Relaxed surfaces of Sr2PdO3 (Immm)

Miller indices refer to the conventional cell with roughly a = 4.0 Å, b = 3.5 Å, c = 12.8 Å. A slab's termination, or an adsorbate's site, needn't be the most stable one. Unless it was free, the lattice is the bulk crystal's, which may come from another functional.

A (001) slab (6 O, 2 Pd and 4 Sr atoms), relaxed in r2SCAN:
12
Lattice="3.5333 0 0 0 4.0001 0 0 0 25.8982" pbc="T T F"
O 0 0 7.705
Sr 1.767 2 7.869
Pd 0 0 9.748
O 0 2 9.687
Sr 1.767 2 11.628
O 0 0 11.81
O 1.767 2 14.088
Sr 0 0 14.27
O 1.767 0 16.211
Pd 1.767 2 16.151
Sr 0 0 18.029
O 1.767 2 18.193
